Relaxed point defects in TeSZn2 (I-42d)

Each is one defect in a periodic cell, named by the atoms that it adds and removes. Nearby atoms may have rearranged, and its site needn't be the most stable one. Unless it was free, the lattice is the bulk crystal's, which may come from another functional.

Al in place of one Zn atom (AlS12Te12Zn23, charge +1), loosely relaxed in r2SCAN:
48
Lattice="2.8753 -8.626 -5.7331 2.8753 8.626 -5.7331 8.626 -2.8753 5.7331" pbc="T T T"
Te 5.747 -2.904 -8.608
Te 5.745 2.861 -8.617
Zn 4.267 -4.552 -7.189
Zn 7.135 -1.215 -7.168
Zn 4.277 1.176 -7.159
Te 8.607 -2.869 -5.751
S 11.476 -0.002 -5.758
S 5.705 -5.806 -5.698
S 5.735 0.001 -5.741
Te 8.613 2.872 -5.726
Al 4.507 -7.191 -4.308
Zn 6.957 -4.296 -4.283
Zn 12.685 -4.344 -4.273
Zn 4.545 -1.446 -4.31
Zn 10.281 -1.437 -4.302
Zn 6.939 1.434 -4.295
Zn 4.551 4.292 -4.314
S 5.701 -8.592 -2.932
Te 8.625 -5.747 -2.885
S 5.74 -2.879 -2.869
S 11.489 -2.885 -2.878
Te 2.864 -0.003 -2.891
Te 8.619 0.006 -2.877
S 5.736 2.871 -2.857
Te 8.617 5.746 -2.874
Zn 10.029 -9.811 -1.471
Zn 1.469 -1.697 -1.471
Zn 7.192 -1.673 -1.451
Zn 4.321 1.623 -1.457
Zn 7.183 -7.376 -1.434
Zn 4.34 -4.083 -1.433
Zn 10.058 -4.08 -1.435
Zn 10.059 1.671 -1.442
Zn 7.178 4.079 -1.433
Te 11.501 -5.753 -0.005
S 2.875 -2.892 -0.019
S 8.615 -2.884 -0.017
Te 5.757 -0.008 -0.007
Te 11.502 -0.001 -0.015
S 8.624 2.877 -0.009
Zn 9.8 -7.17 1.387
Zn 7.417 -4.308 1.417
Zn 4.099 -1.453 1.393
Zn 9.823 -1.448 1.405
Zn 7.422 1.435 1.415
S 8.616 -0.02 2.848
S 8.621 -5.752 2.858
Te 8.63 -2.878 5.721

Al in place of one Zn atom (AlS12Te12Zn23, charge -1), relaxed in r2SCAN:
48
Lattice="2.8753 -8.626 -5.7331 2.8753 8.626 -5.7331 8.626 -2.8753 5.7331" pbc="T T T"
Te 5.777 -2.843 -8.57
S 8.524 0.066 -8.195
Zn 4.325 -4.55 -7.176
Zn 4.352 1.226 -7.205
Zn 7.122 -1.196 -6.948
S 5.751 -5.797 -5.732
Te 2.894 -2.901 -5.702
Te 8.62 -2.943 -5.675
S 11.531 -0.013 -5.697
Te 2.898 2.878 -5.739
S 5.654 0.025 -5.621
Te 8.615 2.959 -5.645
Al 4.916 -7.705 -4.528
Zn 6.955 -4.377 -4.259
Zn 12.696 -4.32 -4.273
Zn 10.317 -1.471 -4.319
Zn 6.951 1.467 -4.28
Zn 4.566 4.35 -4.308
Zn 4.499 -1.451 -4.222
Te 3.009 -5.929 -3.021
S 5.759 -2.913 -2.859
Te 8.66 -0.01 -2.911
S 11.461 2.838 -2.915
S 5.768 2.928 -2.864
Te 8.606 -5.817 -2.82
S 11.484 -2.9 -2.831
Te 2.845 0.01 -2.816
Zn 9.939 -9.834 -1.547
Zn 4.295 -4.213 -1.528
Zn 1.329 -1.707 -1.458
Zn 7.266 -1.714 -1.477
Zn 7.274 4.189 -1.497
Zn 10.056 -4.13 -1.41
Zn 4.395 1.673 -1.433
Zn 10.057 1.663 -1.427
Zn 7.156 -7.383 -1.232
S 2.818 -2.992 -0.18
Te 5.905 -0.003 -0.083
Te 11.359 5.747 -0.083
S 8.642 -2.907 0.013
S 8.628 2.897 -0.012
Zn 3.507 -0.88 0.615
Zn 9.847 -1.444 1.419
Zn 7.437 1.453 1.431
Zn 9.891 -7.254 1.486
Zn 7.348 -4.204 1.549
Te 5.581 -2.705 2.705
S 8.638 0 2.861

Al in place of one Zn atom (AlS12Te12Zn23, atomic moments summing to 0.4 μB), loosely relaxed in r2SCAN:
48
Lattice="2.8753 -8.626 -5.7331 2.8753 8.626 -5.7331 8.626 -2.8753 5.7331" pbc="T T T"
Te 5.742 -2.84 -8.659
S 8.627 -0.135 -8.558
Te 5.654 2.904 -8.606
Zn 4.25 -4.51 -7.323
Zn 4.282 1.187 -7.163
Zn 7.166 -1.288 -7.113
S 5.714 -5.721 -5.934
Te 8.599 -2.939 -5.677
S 5.739 -0.009 -5.746
S 11.483 -0.009 -5.735
Te 3.023 -8.481 -5.635
Zn 6.869 -4.419 -4.288
Zn 12.74 -4.246 -4.342
Zn 4.534 -1.458 -4.331
Zn 10.28 -1.446 -4.3
Zn 6.97 1.442 -4.334
Zn 4.543 4.319 -4.32
Al 4.807 -6.975 -4.117
Te 8.61 -5.784 -2.885
S 5.725 -2.897 -2.892
S 11.491 -2.885 -2.876
Te 2.844 -0.015 -2.935
Te 8.62 0.012 -2.879
S 5.773 2.887 -2.909
Zn 4.304 1.659 -1.561
Zn 7.175 -7.455 -1.453
Zn 4.297 -4.096 -1.461
Zn 10.05 -4.109 -1.461
Zn 7.156 -1.668 -1.468
Zn 10.084 -9.822 -1.414
Zn 1.433 -1.621 -1.417
Zn 10.063 1.689 -1.447
Zn 7.179 4.091 -1.436
S 8.6 -2.888 -0.053
Te 5.758 -5.753 -0.035
Te 11.49 -5.774 -0.024
S 2.871 -2.881 -0.027
Te 5.712 0.014 -0.041
Te 11.49 0.005 -0.008
S 8.641 2.903 -0.012
Zn 9.768 -7.157 1.423
Zn 7.413 -4.304 1.412
Zn 4.105 -1.491 1.413
Zn 9.797 -1.447 1.382
Zn 7.397 1.455 1.379
S 8.571 -0.02 2.799
S 8.615 -5.706 2.878
Te 5.775 -2.874 2.88
